Relaxed structures: amorphous SiO2/HfO2 with an oxide layer of 75% Mo and 25% Y

Each slab has the added oxide between SiO2 below and HfO2 above. Learned potentials melted, quenched and relaxed it. DFT then relaxed only its middle, for up to 12 steps.

A slab (Hf24Mo6O117Si24Y2), relaxed in r2SCAN:
173
Lattice="10.5 0 0 0 10.5 0 0 0 31" pbc="T T F"
O 0.84 8.941 5.488
O 9.098 7.178 5.73
O 5.346 7.885 5.807
O 3.725 9.862 5.751
O 6.382 10.398 5.942
O 8.989 4.465 5.992
O 1.665 0.791 6.055
O 8.192 1.866 6.147
O 2.261 3.598 6.219
O 4.191 5.452 6.183
O 6.791 5.821 6.208
Si 2.143 9.735 6.192
Si 9.937 8.491 6.267
Si 5.168 9.394 6.375
O 8.937 9.77 6.356
Si 8.383 5.905 6.477
Si 5.375 6.476 6.606
Si 7.77 0.373 6.656
Si 1.586 2.216 6.817
Si 9.028 3.075 6.844
O 0.037 2.566 7.023
Si 2.922 4.879 7.011
O 1.899 6.135 7.25
O 2.336 8.826 7.553
O 10.449 7.977 7.721
Si 1.474 7.513 8.03
O 5.347 9.317 8.003
O 8.534 5.994 8.102
O 2.355 1.893 8.203
O 5.153 6.781 8.203
O 7.542 0.557 8.251
O 8.458 3.424 8.342
O 3.437 4.273 8.442
Si 5.214 8.133 9.118
Si 8.52 4.809 9.212
Si 2.932 2.97 9.257
O 1.549 7.338 9.605
O 6.691 8.715 9.739
Si 7.122 10.303 9.664
O 7.076 4.751 9.94
O 3.98 2.155 10.136
O 6.009 0.719 10.415
O 1.938 3.65 10.421
O 9.648 4.78 10.379
O 1.099 0.501 10.514
O 4.44 7.814 10.468
O 8.451 10.473 10.57
O 3.723 5.455 11.002
Si 5.084 1.749 11.239
Si 1.226 7.566 11.157
O 9.333 2.345 11.315
Si 6.668 4.501 11.485
Si 2.368 4.769 11.512
Si 4.643 6.646 11.598
O 5.757 3.173 11.668
O 1.305 6.051 11.713
O 10.426 8.34 11.744
O 2.265 8.733 11.688
Si 8.74 0.941 11.813
Si 9.439 3.898 11.776
O 6.042 5.93 11.901
Mo 1.061 10.178 11.969
O 8.003 4.337 12.382
O 4.433 0.975 12.53
O 9.839 0.095 12.693
O 7.49 1.186 12.819
O 0.093 4.053 12.865
O 4.268 7.296 12.991
O 2.525 4.458 13.096
O 1.905 0.638 13.179
O 7.419 9.123 13.457
O 9.998 6.289 13.941
Y 9.352 8.384 13.893
Si 7.159 0.097 13.988
Mo 1.024 5.401 13.957
Si 4.216 0.404 14.057
O 2.002 7.052 14.192
Si 3.48 7.735 14.301
O 3.535 9.385 14.321
O 5.715 0.346 14.65
O 0.578 9.475 14.84
O 3.359 1.321 15.111
O 8.227 0.405 15.222
Mo 1.481 0.455 15.301
O 0.402 1.737 15.267
O 1.172 4.757 15.543
O 4.163 7.048 15.607
O 8.559 8.286 16.069
O 9.183 4.399 16.401
O 4.157 4.291 16.778
Mo 8.278 9.874 16.766
O 1.962 0.341 17.008
Mo 4.365 6.013 17.172
Y 3.29 2.21 17.449
Mo 0.018 4.651 17.398
O 6.73 10.131 17.616
O 1.317 3.314 17.708
O 0.397 6.377 17.659
O 5.969 6.566 17.654
O 9.628 10.365 17.666
O 3.075 6.656 18.127
O 4.819 1.964 19.034
O 9.863 4.367 19.091
O 4.85 4.999 19.345
O 2.325 1.566 19.45
Hf 1.267 7.029 19.525
O 5.148 8.541 19.492
O 7.654 8.453 19.514
O 10.435 8.608 19.463
O 2.398 8.764 19.49
O 10.301 1.524 19.567
O 7.379 1.576 19.599
O 7.394 5.012 19.564
Hf 6.423 10.165 19.711
Hf 6.201 3.331 19.845
O 1.952 5.018 19.754
Hf 6.266 6.792 19.79
Hf 0.966 10.326 19.846
Hf 0.982 3.18 19.909
O 10.122 6.578 20.804
Hf 8.879 1.527 21.015
Hf 3.701 1.6 20.98
Hf 8.868 4.983 20.983
Hf 3.585 5.088 20.987
Hf 9.036 8.436 20.974
Hf 3.746 8.611 20.98
O 4.874 10.459 21.042
O 4.837 6.762 21.227
O 4.839 3.318 21.299
O 10.075 10.254 21.305
O 10.058 3.317 21.355
O 2.347 6.928 21.371
O 7.585 10.227 21.413
O 2.327 3.218 21.48
O 7.528 3.281 21.467
O 7.613 6.771 21.457
O 2.317 10.375 21.453
O 3.473 1.543 23.124
O 8.722 1.554 23.116
O 3.475 5.049 23.123
O 8.725 5.04 23.116
O 3.471 8.545 23.124
O 8.72 8.542 23.115
O 0.948 1.547 23.31
O 6.196 1.547 23.311
O 0.951 5.048 23.315
O 6.198 5.046 23.309
O 0.945 8.547 23.31
O 6.194 8.547 23.311
Hf 2.068 3.297 23.606
Hf 7.319 3.297 23.601
Hf 2.067 6.798 23.608
Hf 7.314 6.797 23.598
Hf 2.065 10.297 23.606
Hf 7.311 10.297 23.599
Hf 4.733 1.545 24.706
Hf 9.98 1.546 24.7
Hf 4.735 5.045 24.704
Hf 9.98 5.044 24.702
Hf 4.73 8.545 24.707
Hf 9.978 8.545 24.699
O 0.633 3.295 25.13
O 3.444 3.298 25.076
O 5.886 3.296 25.129
O 8.691 3.299 25.077
O 0.63 6.798 25.131
O 3.442 6.798 25.08
O 5.884 6.795 25.127
O 8.69 6.794 25.068
O 0.628 10.296 25.128
O 3.439 10.295 25.078
O 5.881 10.296 25.131
O 8.688 10.298 25.064

A slab (Hf24Mo6O117Si24Y2), relaxed in r2SCAN:
173
Lattice="10.5 0 0 0 10.5 0 0 0 31" pbc="T T F"
O 9.739 0.756 5.484
O 1.187 9.284 5.614
O 9.006 8.667 5.812
O 8.738 3.546 5.911
O 8.251 6.157 5.896
Si 10.173 9.781 6.071
O 3.973 8.956 6.213
O 6.047 0.08 6.329
O 2.245 6.961 6.271
Si 9.345 2.083 6.395
O 5.645 2.652 6.421
O 3.972 4.904 6.42
O 6.487 8.022 6.482
Si 2.411 8.58 6.486
Si 8.047 7.609 6.609
Si 8.325 4.835 6.833
O 3.032 2.526 6.939
Si 5.438 9.182 6.889
Si 6.451 1.424 7.133
O 0.265 2.458 7.061
Si 4.377 3.445 7.053
Si 2.793 5.747 7.199
O 8.058 1.578 7.255
Si 1.647 2.975 7.694
O 1.712 4.614 7.671
O 6.914 4.845 7.68
O 10.213 9.863 7.692
O 9.506 5.06 7.946
O 2.159 9.079 8.022
O 8.411 7.379 8.218
O 3.34 6.514 8.512
O 5.422 9.258 8.532
O 4.755 3.789 8.613
O 0.404 7.352 8.615
Si 0.667 8.96 8.636
O 5.941 1.275 8.666
Si 9.608 6.411 8.844
O 1.731 2.239 9.123
Si 6.05 4.673 9.061
Si 5.914 10.424 9.568
O 5.549 6.054 9.763
O 7.146 3.793 9.852
Si 3.95 6.411 10.039
O 0.375 9.46 10.091
O 7.392 10.075 10.197
O 9.577 5.939 10.412
Si 1.506 2.488 10.702
O 3.461 7.745 10.839
O 4.965 0.235 10.856
O 0.459 3.727 11.01
O 3.561 5.184 11.059
O 3.028 2.697 11.216
O 0.863 1.174 11.344
Si 7.182 3.286 11.372
Si 9.817 4.773 11.524
Si 0.444 10.139 11.527
O 7.689 1.772 11.566
Si 7.867 0.152 11.657
O 5.631 3.557 11.806
Si 4.016 3.832 11.828
O 8.396 4.16 12.021
O 9.378 10.184 12.076
Si 2.967 8.333 12.317
O 1.563 9.229 12.29
Si 5.131 0.016 12.477
O 6.721 10.194 12.733
O 4.17 9.294 12.853
O 10.369 5.404 12.97
O 4.713 1.28 13.416
O 3.668 3.688 13.407
O 2.853 7.186 13.405
O 2.051 1.432 13.75
Si 3.452 2.163 13.981
O 10.361 2.956 14.405
Mo 0.162 4.626 14.627
O 6.788 4.892 14.749
O 1.873 4.796 15.051
O 8.44 8.198 15.066
O 0.613 7.257 15.163
Y 2.815 6.954 15.471
O 3.353 2.407 15.62
Y 1.262 1.213 15.674
O 3.169 10.205 15.742
O 4.377 5.309 15.919
Mo 9.87 8.262 15.953
O 10.43 9.967 16.044
O 9.664 5.057 16.053
Mo 6.149 4.888 16.303
O 5.285 8.576 16.774
Hf 2.988 3.926 16.899
O 0.893 3.086 16.95
O 7.546 3.602 16.967
O 6.651 6.317 17.245
Mo 4.092 9.891 17.175
O 5.311 0.732 17.389
O 5.132 3.515 17.389
O 2.26 5.719 17.421
O 2.799 8.284 17.424
O 9.582 7.491 17.575
Hf 9.595 3.783 17.762
Hf 6.541 2.239 18.107
O 8.765 1.927 18.192
O 2.615 0.453 18.258
Hf 5.837 7.66 18.602
O 2.916 3.127 18.826
Hf 2.306 7.058 18.899
O 4.667 9.274 19.08
O 8.562 5.06 19.193
O 4.391 6.317 19.162
O 7.641 7.955 19.392
O 0.742 8.274 19.427
O 10.436 3.11 19.523
Hf 9.536 6.901 19.505
O 0.752 5.711 19.56
O 7.954 0.224 19.65
Mo 2.642 1.622 19.73
O 0.532 0.589 19.803
O 6.676 2.982 19.865
Mo 9.375 1.387 19.974
O 4.244 1.184 20.247
O 3.017 7.857 20.831
Hf 7.731 4.212 20.995
Hf 0.853 4.271 21.039
O 5.684 7.918 21.002
Hf 4.327 9.591 21.044
O 1.867 2.478 21.139
Hf 7.681 9.188 21.074
Hf 0.667 9.337 21.08
Hf 4.361 6.299 21.17
O 9.454 8.003 21.208
O 8.891 2.421 21.318
O 2.593 5.28 21.546
O 6.117 5.294 21.55
O 2.437 10.35 21.499
O 9.544 5.126 21.588
O 6.106 10.384 21.632
O 9.467 10.46 21.563
O 0.753 3.975 23.232
O 4.278 3.976 23.234
O 7.766 3.973 23.238
O 0.768 9.226 23.23
O 4.287 9.228 23.227
O 7.777 9.225 23.233
O 0.768 1.254 23.423
O 4.273 1.255 23.421
O 7.771 1.255 23.43
O 0.77 6.501 23.43
O 4.275 6.503 23.431
O 7.771 6.504 23.436
Hf 2.522 0.144 23.707
Hf 6.024 0.14 23.711
Hf 9.519 0.14 23.714
Hf 2.52 5.395 23.715
Hf 6.023 5.39 23.724
Hf 9.517 5.389 23.721
Hf 0.765 2.727 24.815
Hf 4.27 2.726 24.816
Hf 7.768 2.727 24.823
Hf 0.774 7.979 24.816
Hf 4.278 7.981 24.815
Hf 7.776 7.98 24.822
O 2.518 1.586 25.233
O 6.015 1.58 25.238
O 9.52 1.58 25.241
O 2.512 4.025 25.182
O 6.017 4.023 25.2
O 9.511 4.024 25.198
O 2.524 6.839 25.239
O 6.023 6.835 25.247
O 9.527 6.833 25.245
O 2.529 9.278 25.179
O 6.028 9.277 25.191
O 9.524 9.276 25.193

A slab (Hf24Mo6O117Si24Y2), relaxed in r2SCAN:
173
Lattice="10.5 0 0 0 10.5 0 0 0 30" pbc="T T F"
O 8.508 2.124 5.287
O 2.84 7.321 5.337
O 8 7.351 5.298
O 0.157 7.94 5.255
O 0.565 1.267 5.442
O 5.884 2.443 5.527
O 5.411 6.386 5.502
O 2.162 9.77 5.451
O 3.276 1.653 5.658
O 7.429 4.682 5.655
O 9.048 9.944 5.653
Si 1.643 8.293 5.834
Si 9.534 1 5.92
Si 9.2 8.319 5.904
Si 7.337 3.072 5.961
Si 6.974 6.236 5.974
Si 1.981 0.748 6.067
Si 3.934 6.487 6.197
O 3.195 5.057 6.422
Si 4.66 1.943 6.476
O 4.979 0.571 7.292
O 1.437 8.235 7.431
O 9.583 1.3 7.524
O 9.196 7.953 7.507
O 7.467 2.858 7.569
O 4.41 3.12 7.566
O 7.012 6.582 7.575
O 4.149 7.168 7.638
O 1.915 0.639 7.712
Si 3.121 4.091 7.71
O 1.792 3.168 7.842
O 7.395 0.229 8.139
Si 8.22 1.629 8.327
Si 5.835 0.018 8.545
Si 8.152 7.243 8.535
Si 1.863 1.843 8.804
O 5.477 9.021 8.935
Si 4.239 8.015 9.014
Si 1.532 8.323 9.002
O 3.28 4.771 9.165
O 2.977 8.995 9.302
O 8.796 6.038 9.44
O 1.613 6.783 9.517
O 7.801 8.362 9.601
O 5.654 1.21 9.676
O 3.187 1.763 9.732
O 0.371 9.058 9.831
O 0.727 1.565 9.919
O 8.366 2.004 9.867
O 0.143 4.116 10.079
Si 2.857 5.948 10.152
O 4.183 6.924 10.223
Si 9.513 5.051 10.512
Si 4.519 1.875 10.591
Si 7.717 8.609 11.181
O 6.833 9.954 11.28
Si 8.347 2.553 11.366
O 8.228 4.216 11.372
Si 0.648 1.602 11.539
O 4.503 3.241 11.467
Si 0.228 9.15 11.451
O 2.296 5.6 11.643
O 9.175 8.949 11.826
O 9.99 5.96 11.89
O 7.099 7.369 11.946
O 0.772 0.043 12.012
O 4.688 0.884 11.988
O 9.715 2.126 12.093
O 1.13 7.982 12.141
O 7.108 1.914 12.218
Si 1.03 6.383 12.295
Si 6.279 0.5 12.354
O 1.815 2.352 12.37
Y 7.63 5.785 13.131
Hf 3.553 2.558 13.151
O 6.322 10.328 13.792
O 1.219 6.061 13.905
O 6.29 4.581 14.443
O 3.729 0.889 14.536
O 3.393 3.742 14.622
O 9.09 5.488 14.84
O 6.687 7.141 14.758
Hf 6.793 9.045 15.221
Mo 0.259 5.485 15.342
O 8.629 10.136 15.278
O 0.764 3.904 15.827
O 0.228 8.673 15.829
Mo 5.892 5.437 15.944
Mo 3.37 0.424 16.194
O 4.457 6.589 16.189
O 5.205 9.427 16.271
O 2.754 9.292 16.366
O 1.996 1.513 16.504
Y 2.908 3.662 16.701
O 0.604 6.459 16.745
Mo 9.506 9.457 16.662
O 5.054 4.18 16.84
O 7.94 8.383 16.949
O 7.247 5.706 17.087
O 7.61 0.968 17.352
O 4.463 1.358 17.416
Hf 4.224 8.104 17.477
O 10.276 0.198 17.763
O 2.165 5.054 18.36
Hf 7.943 6.907 18.613
O 2.495 7.834 18.62
O 9.744 8.15 18.592
O 9.411 2.646 18.747
O 6.46 3.049 18.674
O 9.557 5.558 18.715
O 5.962 7.66 18.667
O 2.492 0.264 18.771
O 4.441 9.629 18.828
Mo 7.699 1.72 18.863
O 2.691 2.601 18.879
Hf 0.864 6.565 18.892
Hf 0.834 1.47 18.999
Mo 4.153 1.184 19.36
O 6.033 0.712 19.626
O 8.425 0.324 19.912
O 7.557 5.451 20.108
Hf 2.582 4.223 20.195
Hf 9.491 4.165 20.22
O 4.317 5.178 20.209
Hf 5.876 9.084 20.185
Hf 2.558 9.177 20.188
Hf 6.031 4.215 20.314
Hf 9.635 9.3 20.286
O 0.732 0.034 20.385
O 0.829 5.304 20.516
O 7.796 8.167 20.523
O 4.41 2.656 20.62
O 0.707 2.775 20.61
O 0.824 7.97 20.664
O 7.813 2.895 20.781
O 4.252 8.085 20.817
O 3.85 0.243 20.858
O 2.521 3.919 22.368
O 6.018 3.926 22.365
O 9.519 3.92 22.363
O 2.522 9.168 22.367
O 6.019 9.175 22.363
O 9.516 9.171 22.364
O 2.518 1.39 22.559
O 6.018 1.398 22.558
O 9.52 1.393 22.56
O 2.518 6.64 22.561
O 6.019 6.648 22.564
O 9.519 6.643 22.554
Hf 0.77 2.507 22.849
Hf 4.268 2.511 22.849
Hf 7.769 2.512 22.846
Hf 0.769 7.757 22.846
Hf 7.769 7.762 22.847
Hf 4.267 7.76 22.851
Hf 9.518 5.173 23.947
Hf 6.018 10.425 23.948
Hf 9.517 10.422 23.949
Hf 2.518 5.171 23.953
Hf 6.018 5.174 23.952
Hf 2.518 10.421 23.951
O 0.768 3.877 24.32
O 4.27 3.879 24.324
O 7.769 3.879 24.32
O 0.767 9.127 24.318
O 4.27 9.129 24.324
O 7.769 9.13 24.322
O 0.768 1.069 24.378
O 4.268 1.071 24.375
O 7.767 1.072 24.373
O 0.766 6.32 24.375
O 4.266 6.32 24.379
O 7.771 6.322 24.374

A slab (Hf24Mo6O117Si24Y2), relaxed in r2SCAN:
173
Lattice="10.5 0 0 0 10.5 0 0 0 31" pbc="T T F"
O 2.934 7.616 5.356
O 2.021 5.082 5.51
O 2.283 10.496 5.724
O 10.009 3.853 5.875
O 4.697 5.555 5.914
Si 3.159 6.142 6.04
O 1.854 2.555 6.129
O 7.084 4.106 6.13
Si 2.674 8.983 6.238
Si 1.091 3.98 6.308
O 6.705 0.15 6.489
Si 2.622 1.268 6.708
O 4.266 1.364 6.696
Si 8.585 3.684 6.721
O 9.384 10.019 6.685
Si 6.032 5.204 6.804
O 4.204 9.258 6.815
Si 5.177 0.056 7.095
O 8.49 2.088 7.065
O 6.965 6.523 7.058
O 1.292 8.655 7.069
Si 8.154 0.487 7.216
O 9.471 7.399 7.288
Si 10.236 8.835 7.481
O 2.877 6.383 7.627
O 1.141 4.42 7.874
O 8.774 4.814 7.902
Si 8.352 6.4 7.92
O 2.164 1.002 8.268
O 5.543 4.683 8.278
Si 2.068 5.465 8.691
O 5.476 10.496 8.658
O 8.065 0.122 8.794
O 6.563 2.304 8.992
O 4.002 2.672 9.004
O 10.206 9.215 9.061
Si 5.398 3.442 9.268
O 0.944 6.408 9.42
O 7.96 6.834 9.421
Si 6.583 0.789 9.517
Si 2.773 1.773 9.568
O 2.903 4.815 9.929
Si 9.196 9.983 10.04
O 1.551 2.648 10.144
O 9.348 0.921 10.75
O 3.458 0.993 10.849
O 5.653 3.933 10.75
O 8.377 8.935 10.89
Si 8.209 7.291 10.972
O 6.827 0.613 11.076
Si 2.043 3.922 11.053
Si 0.678 6.431 11.052
O 9.623 6.694 11.4
O 0.898 4.882 11.563
O 1.675 7.443 11.712
Si 8.17 1.275 11.911
O 7.029 6.961 11.97
O 7.681 2.813 12.126
O 2.906 3.192 12.218
Si 6.189 3.548 12.239
Si 3.723 1.784 12.287
O 5.226 2.282 12.681
O 4.545 7.355 12.856
O 0.81 9.971 12.892
Y 2.704 8.688 12.989
O 6.006 4.878 13.079
O 8.734 0.503 13.17
Si 5.915 6.578 13.167
O 3.508 0.634 13.422
O 0.372 3.689 13.879
Si 10.155 10.427 13.881
O 6.437 6.886 14.656
O 0.141 1.179 14.836
O 9.678 9.203 14.83
Mo 4.613 1.064 15.045
O 6.337 0.743 15.059
O 2.411 8.127 15.061
O 8.529 2.616 15.379
Mo 0.042 2.974 15.356
O 4.356 2.659 15.565
O 9.654 4.52 16.228
O 1.595 3.071 16.301
O 7.492 8.649 16.289
Si 9.102 9.033 16.348
O 4.221 10.461 16.344
O 6.596 4.645 16.362
O 4.203 6.306 16.484
Mo 2.648 7.147 16.526
Hf 6.34 6.904 16.654
Mo 7.823 3.478 16.829
O 1.297 6.021 16.766
O 9.052 10.463 17.114
O 10.041 8.002 17.2
Y 6.363 10.252 17.281
O 6.959 2.12 17.559
Hf 9.847 6.001 17.636
O 10.409 2.122 17.678
O 7.912 6.501 17.749
O 2.77 8.188 17.932
O 2.681 1.181 18.084
O 5.42 8.181 18.075
O 2.796 4.041 18.16
Mo 1.632 2.586 18.29
O 8.601 4.172 18.387
Hf 9.511 0.715 18.914
O 5.229 0.609 19.145
O 7.563 10.426 19.138
O 0.558 3.584 19.704
O 10.196 6.116 19.665
O 2.532 6.204 19.747
Hf 4.022 7.82 19.671
O 0.899 1.107 19.855
Hf 3.634 4.555 19.893
O 8.398 2.111 19.98
O 5.083 5.952 19.992
O 9.907 9.535 20.034
Hf 3.44 0.661 20.056
O 2.896 2.614 20.14
Mo 6.679 1.116 20.32
O 2.676 9.363 20.29
Hf 8.973 4.245 20.386
Hf 9.135 7.734 20.501
O 7.872 5.991 20.55
O 5.958 2.772 20.729
O 5.529 8.429 20.952
Hf 1.12 2.638 21.474
Hf 1.445 6.164 21.478
O 7.548 0.25 21.634
Hf 6.252 6.584 21.609
O 0.295 7.816 21.604
Hf 0.833 9.897 21.599
O 5.016 0.59 21.656
O 2.657 4.428 21.719
O 2.378 0.926 21.878
O 10.419 4.445 21.948
O 3.196 7.336 21.905
O 7.905 8.183 21.978
O 7.94 3.736 22.077
O 10.3 1.079 22.153
O 5.227 5 22.733
Hf 6.132 9.616 22.741
Hf 6.182 3.034 22.921
O 7.59 6.119 23.218
O 5.588 7.666 23.389
O 2.06 9.475 23.388
O 1.696 2.831 23.513
O 1.914 6.09 23.527
O 10.071 9.45 23.511
Hf 3.272 0.839 23.65
O 6.951 1.442 23.709
Hf 8.878 0.696 23.802
O 4.32 2.657 23.802
Hf 3.215 4.451 23.827
Hf 8.911 4.519 23.767
O 9.957 6.309 23.765
Hf 3.503 7.875 23.836
O 9.566 2.614 24.006
O 4.499 9.799 24.074
Hf 8.573 7.818 24.172
O 7.571 9.612 24.17
O 7.002 4.031 24.547
Hf 6.128 5.895 24.626
O 4.133 6.042 24.888
Hf 0.879 9.548 25.1
Hf 0.703 2.663 25.207
Hf 0.817 6.201 25.226
O 2.091 0.88 25.312
O 10.087 0.698 25.494
O 2.083 4.306 25.535
O 10.107 4.489 25.547
O 2.172 7.927 25.466
O 7.404 7.022 25.578
O 10.145 7.959 25.651

A slab (Hf24Mo6O117Si24Y2), relaxed in r2SCAN:
173
Lattice="10.5 0 0 0 10.5 0 0 0 31" pbc="T T F"
O 0.076 7.246 5.458
O 2.615 6.814 5.634
O 3.907 4.44 6.039
O 7.717 6.801 5.987
O 5.443 2.107 6.125
O 1.752 9.341 6.1
O 6.523 4.466 6.176
Si 1.427 7.761 6.21
O 3.986 0.092 6.284
O 5.176 6.732 6.276
Si 9.23 7.217 6.387
Si 3.738 6.014 6.467
O 6.92 10.473 6.47
Si 5.208 3.607 6.602
O 9.103 8.836 6.573
Si 6.545 5.991 6.743
Si 5.449 0.635 6.804
Si 2.524 10.424 7.032
Si 8.323 10.082 7.241
O 1.488 1.186 7.258
O 9.348 0.839 7.443
O 9.539 5.99 7.431
O 10.342 3.313 7.472
O 1.266 7.563 7.826
Si 0.108 1.765 7.952
O 3.376 6.123 8.052
O 5.057 3.62 8.218
Si 10.142 4.735 8.252
O 5.37 0.556 8.423
O 6.45 5.825 8.394
O 2.964 9.984 8.55
O 7.96 9.428 8.667
Si 2.001 6.512 8.823
O 1.083 5.178 8.863
Si 5.653 4.68 9.281
Si 4.172 0.146 9.429
O 0.52 1.622 9.503
O 9.16 4.567 9.533
O 8.687 7.148 9.739
O 3.369 1.51 9.928
Si 8.363 8.707 10.069
O 4.707 5.618 10.252
O 2.425 6.931 10.327
O 6.413 3.788 10.399
Si 1.816 1.473 10.525
Si 9.01 5.812 10.56
O 4.728 9.796 10.682
O 9.577 9.32 10.871
O 7.027 8.644 11.039
Si 3.541 6.126 11.217
O 1.786 0.119 11.354
O 1.573 2.824 11.397
O 10.36 5.994 11.434
Si 6.02 9.714 11.646
O 7.883 5.489 11.65
O 6.728 0.619 11.918
Si 6.91 4.24 11.877
O 2.982 4.904 12.062
O 3.932 7.253 12.377
Y 0.496 9.396 12.388
O 7.607 2.976 12.597
Si 2.048 3.711 12.622
O 5.758 4.831 12.858
Si 0.146 5.92 13.021
O 10.254 0.947 13.154
Si 6.914 1.63 13.181
O 5.495 9.236 13.192
O 0.845 4.506 13.378
O 0.85 7.308 13.446
O 5.408 2 13.653
O 2.847 2.76 13.651
Mo 4.201 8.206 13.935
O 2.701 9.152 13.929
O 9.302 6.102 13.968
O 9.328 9.036 14.178
O 7.789 0.96 14.351
Si 5.658 5.125 14.449
Si 4.196 2.628 14.519
O 5.061 6.641 14.683
Mo 9.714 0.999 14.804
O 4.561 4.112 15.065
Mo 9.691 7.583 15.072
O 7.056 4.922 15.21
O 9.837 2.596 15.295
O 0.717 0.193 15.556
O 3.969 1.655 15.771
O 4.033 8.514 15.831
O 0.637 8.062 15.961
O 8.33 7.412 16.244
Hf 2.172 9.472 16.225
O 10.115 5.599 16.468
O 8.773 0.044 16.624
O 6.695 1.983 16.932
Hf 7.816 5.484 16.918
O 2.441 5.646 17.075
O 2.899 0.224 17.645
Mo 7.434 0.577 17.596
Hf 4.518 1.476 17.637
O 1.004 3.358 17.641
Mo 0.876 5.041 17.6
Y 4.138 6.943 17.647
O 6.01 5.689 17.728
O 5.834 10.189 17.818
O 2.202 8.329 17.897
O 8.621 4.053 17.997
O 4.857 3.133 18.542
O 7.756 0.829 19.345
O 0.353 5.564 19.351
O 4.361 8.413 19.443
Hf 2.504 9.577 19.434
O 4.109 5.776 19.537
O 0.833 0.103 19.559
Hf 5.781 4.636 19.629
O 7.658 5.844 19.668
O 7.489 8.607 19.662
O 4.156 0.692 19.785
Hf 9.058 4.333 19.922
Hf 5.9 9.532 20.115
O 7.318 3.381 20.489
O 9.757 2.591 20.667
O 2.163 8.011 20.752
O 2.313 2.599 21.001
Hf 0.586 1.166 21.133
O 4.877 3.063 21.096
Hf 7.733 7.22 21.138
Hf 7.853 1.622 21.248
Hf 0.649 6.718 21.188
Hf 4.034 6.904 21.177
O 9.593 7.91 21.225
Mo 3.81 1.747 21.309
O 5.762 5.594 21.549
O 6.068 0.511 21.587
O 5.803 8.188 21.564
O 2.483 0.184 21.692
O 9.357 0.312 21.723
O 9.46 5.38 21.656
O 2.42 5.662 21.737
O 0.655 1.479 23.315
O 4.146 1.479 23.314
O 7.652 1.475 23.312
O 0.658 6.727 23.296
O 4.141 6.727 23.297
O 7.652 6.721 23.294
O 0.653 4.197 23.508
O 4.153 4.198 23.508
O 7.653 4.192 23.498
O 7.653 9.447 23.491
O 0.656 9.451 23.498
O 4.152 9.452 23.498
Hf 2.404 0.07 23.795
Hf 5.904 0.065 23.79
Hf 9.405 0.065 23.791
Hf 2.403 5.315 23.786
Hf 5.904 5.309 23.782
Hf 9.403 5.308 23.782
Hf 0.653 2.728 24.902
Hf 4.153 2.728 24.901
Hf 7.653 2.726 24.898
Hf 0.655 7.975 24.882
Hf 4.152 7.976 24.883
Hf 7.654 7.973 24.877
O 5.902 6.68 25.248
O 9.405 6.678 25.25
O 2.402 1.432 25.277
O 5.904 1.429 25.268
O 9.403 1.427 25.27
O 2.403 3.877 25.321
O 5.907 3.874 25.32
O 9.4 3.873 25.319
O 2.402 6.682 25.261
O 2.404 9.125 25.314
O 5.905 9.12 25.309
O 9.402 9.118 25.307
